Relaxed crystal structures

SrGa2Si2O8 (P21/c), relaxed in r2SCAN:
{"group": "P2_1/c", "cell": {"a": 8.406, "b": 9.512, "c": 9.01, "beta": 90.72}, "sites": [["Sr", "4e", 0.2484, 0.0865, 0.1113], ["Ga", "4e", 0.0731, 0.6902, 0.0534], ["Ga", "4e", 0.4305, 0.0747, 0.7282], ["Si", "4e", 0.0595, 0.0817, 0.7435], ["Si", "4e", 0.4463, 0.7008, 0.062], ["O", "4e", 0.0115, 0.0689, 0.3098], ["O", "4e", 0.0593, 0.6285, 0.6232], ["O", "4e", 0.0635, 0.1932, 0.6074], ["O", "4e", 0.2365, 0.0741, 0.8197], ["O", "4e", 0.2747, 0.6441, 0.0067], ["O", "4e", 0.4261, 0.1965, 0.5727], ["O", "4e", 0.4382, 0.6363, 0.6193], ["O", "4e", 0.4842, 0.0985, 0.3058]]}

RbSrGa(PO4)2 (C222), relaxed in r2SCAN:
{"group": "C222", "cell": {"a": 10.544, "b": 11.595, "c": 7.736}, "sites": [["Ga", "4i", 0, 0, 0.2717], ["Rb", "4j", 0, 0.5, 0.2636], ["Sr", "4k", 0.25, 0.25, 0.83], ["P", "4e", 0.2256, 0, 0], ["P", "4h", 0, 0.2079, 0.5], ["O", "8l", 0.1356, 0.0525, 0.857], ["O", "8l", 0.3055, 0.1018, 0.0553], ["O", "8l", 0.9251, 0.1227, 0.6217], ["O", "8l", 0.0906, 0.2805, 0.6065]]}

BaSrSi3O8 (P21/c), relaxed in r2SCAN:
{"group": "P2_1/c", "cell": {"a": 13.134, "b": 4.589, "c": 13.449, "beta": 102.16}, "sites": [["Ba", "4e", 0.1684, 0.2952, 0.4753], ["Sr", "4e", 0.5734, 0.2808, 0.3614], ["Si", "4e", 0.9868, 0.8436, 0.3163], ["Si", "4e", 0.7441, 0.8303, 0.2725], ["Si", "4e", 0.6605, 0.3305, 0.1407], ["O", "4e", 0.9957, 0.1896, 0.2891], ["O", "4e", 0.0646, 0.7721, 0.4197], ["O", "4e", 0.8666, 0.7712, 0.3247], ["O", "4e", 0.7355, 0.1729, 0.2417], ["O", "4e", 0.7081, 0.6682, 0.1621], ["O", "4e", 0.6772, 0.7519, 0.3539], ["O", "4e", 0.6812, 0.2307, 0.0332], ["O", "4e", 0.5439, 0.3146, 0.1599]]}

BaSrSi3O8 (P21/c), relaxed in r2SCAN:
{"group": "P2_1/c", "cell": {"a": 12.528, "b": 4.618, "c": 13.659, "beta": 99.46}, "sites": [["Ba", "4e", 0.1438, 0.2838, 0.4581], ["Sr", "4e", 0.5796, 0.2737, 0.413], ["Si", "4e", 0.9579, 0.8309, 0.2997], ["Si", "4e", 0.7088, 0.8138, 0.2746], ["Si", "4e", 0.6417, 0.3134, 0.1422], ["O", "4e", 0.9783, 0.1762, 0.2822], ["O", "4e", 0.9951, 0.747, 0.412], ["O", "4e", 0.8314, 0.7723, 0.2511], ["O", "4e", 0.6706, 0.1513, 0.2529], ["O", "4e", 0.6308, 0.6509, 0.1824], ["O", "4e", 0.6984, 0.726, 0.3843], ["O", "4e", 0.7319, 0.2762, 0.0723], ["O", "4e", 0.524, 0.2378, 0.0833]]}

SrH2Te2O8 (C2/c), relaxed in r2SCAN:
{"group": "C2/c", "cell": {"a": 11.715, "b": 11.792, "c": 5.114, "beta": 91.03}, "sites": [["Sr", "4e", 0, 0.1034, 0.25], ["Te", "8f", 0.2627, 0.3233, 0.2565], ["O", "8f", 0.1607, 0.2096, 0.0717], ["O", "8f", 0.1652, 0.3077, 0.5609], ["O", "8f", 0.3774, 0.4211, 0.3578], ["O", "8f", 0.1598, 0.4403, 0.1445], ["H", "8f", 0.1582, 0.4538, 0.956]]}

SrPb2In2O8 (P21/m), relaxed in r2SCAN:
{"group": "P2_1/m", "cell": {"a": 9.83, "b": 3.34, "c": 11.662, "beta": 90.58}, "sites": [["Sr", "2e", 0.752, 0.25, 0.6361], ["Pb", "2e", 0.4217, 0.25, 0.1076], ["Pb", "2e", 0.9482, 0.25, 0.8818], ["In", "2e", 0.9169, 0.25, 0.3944], ["In", "2e", 0.4225, 0.25, 0.6087], ["O", "2e", 0.2016, 0.25, 0.1672], ["O", "2e", 0.7064, 0.25, 0.369], ["O", "2e", 0.1157, 0.25, 0.4796], ["O", "2e", 0.6166, 0.25, 0.0101], ["O", "2e", 0.5406, 0.25, 0.7769], ["O", "2e", 0.0069, 0.25, 0.709], ["O", "2e", 0.4246, 0.25, 0.4205], ["O", "2e", 0.9206, 0.25, 0.0684]]}

SrGa2Si2O8 (C2/c), relaxed in r2SCAN:
{"group": "I2/c", "cell": {"a": 8.505, "b": 13.169, "c": 14.46, "beta": 115.47}, "sites": [["Sr", "8f", 0.2652, 0.9963, 0.0658], ["Si", "8f", 0.0077, 0.1715, 0.1056], ["Ga", "8f", 0.0004, 0.1787, 0.6199], ["Ga", "8f", 0.6943, 0.1235, 0.1702], ["Si", "8f", 0.6788, 0.1104, 0.6707], ["O", "8f", 0.0056, 0.1251, -0.0004], ["O", "8f", 0.5828, 0.0003, 0.1423], ["O", "8f", 0.8317, 0.1212, 0.1027], ["O", "8f", 0.7972, 0.1232, 0.6087], ["O", "8f", 0.0065, 0.2932, 0.1145], ["O", "8f", 0.0108, 0.3147, 0.6311], ["O", "8f", 0.1887, 0.1243, 0.191], ["O", "8f", 0.2036, 0.116, 0.7061]]}

RbSrLa(PO4)2 (P64), relaxed in r2SCAN:
{"group": "P6_4", "cell": {"a": 7.263, "c": 13.058}, "sites": [["La", "3b", 0.5, 0, 0], ["Sr", "3b", 0.5, 0, 0.497], ["Rb", "3a", 0, 0, 0.2362], ["P", "3b", 0.5, 0, 0.2449], ["P", "3b", 0.5, 0, 0.7529], ["O", "6c", 0.4391, 0.13, 0.1731], ["O", "6c", 0.3075, 0.8641, 0.3147], ["O", "6c", 0.4448, 0.1365, 0.6826], ["O", "6c", 0.3093, 0.8713, 0.8252]]}

RbSrLa(PO4)2 (P64), relaxed in PBEsol:
{"group": "P6_4", "cell": {"a": 7.232, "c": 12.996}, "sites": [["La", "3b", 0.5, 0, 0], ["Sr", "3b", 0.5, 0, 0.4969], ["Rb", "3a", 0, 0, 0.2371], ["P", "3b", 0.5, 0, 0.2447], ["P", "3b", 0.5, 0, 0.7532], ["O", "6c", 0.4379, 0.1304, 0.1719], ["O", "6c", 0.3059, 0.8633, 0.3153], ["O", "6c", 0.4444, 0.1377, 0.6821], ["O", "6c", 0.3077, 0.8709, 0.8266]]}

SrH2Te2O8 (P21/c), relaxed in r2SCAN:
{"group": "P2_1/c", "cell": {"a": 5.034, "b": 14.959, "c": 8.431, "beta": 91.5}, "sites": [["Sr", "4e", 0.2336, 0.1259, 0.2934], ["H", "4e", 0.0981, 0.7049, 0.4818], ["H", "4e", 0.2891, 0.5608, 0.4157], ["Te", "4e", 0.2214, 0.6532, 0.8581], ["Te", "4e", 0.2921, 0.0887, 0.8152], ["O", "4e", 0.0359, 0.6538, 0.6467], ["O", "4e", 0.0732, 0.7287, 0.3727], ["O", "4e", 0.1064, 0.0865, 0.6025], ["O", "4e", 0.1542, 0.5298, 0.3456], ["O", "4e", 0.3209, 0.6468, 0.0662], ["O", "4e", 0.3942, 0.5404, 0.788], ["O", "4e", 0.4184, 0.1026, 0.0193], ["O", "4e", 0.4622, 0.2004, 0.7407]]}

SrSb(HTeO6)(OH)F (P21/c), relaxed in r2SCAN:
{"group": "P2_1/c", "cell": {"a": 5.129, "b": 14.732, "c": 8.515, "beta": 89.39}, "sites": [["Sr", "4e", 0.235, 0.1313, 0.301], ["H", "4e", 0.0991, 0.7057, 0.4842], ["H", "4e", 0.2083, 0.559, 0.4384], ["Te", "4e", 0.2326, 0.6525, 0.8571], ["Sb", "4e", 0.2683, 0.085, 0.7938], ["O", "4e", 0.0542, 0.6519, 0.6505], ["O", "4e", 0.0747, 0.7286, 0.3759], ["O", "4e", 0.0879, 0.0863, 0.5884], ["O", "4e", 0.1297, 0.5345, 0.3445], ["O", "4e", 0.3371, 0.6499, 0.0604], ["O", "4e", 0.4, 0.5368, 0.7897], ["F", "4e", 0.3857, 0.098, 0.0123], ["O", "4e", 0.4544, 0.2008, 0.7438]]}
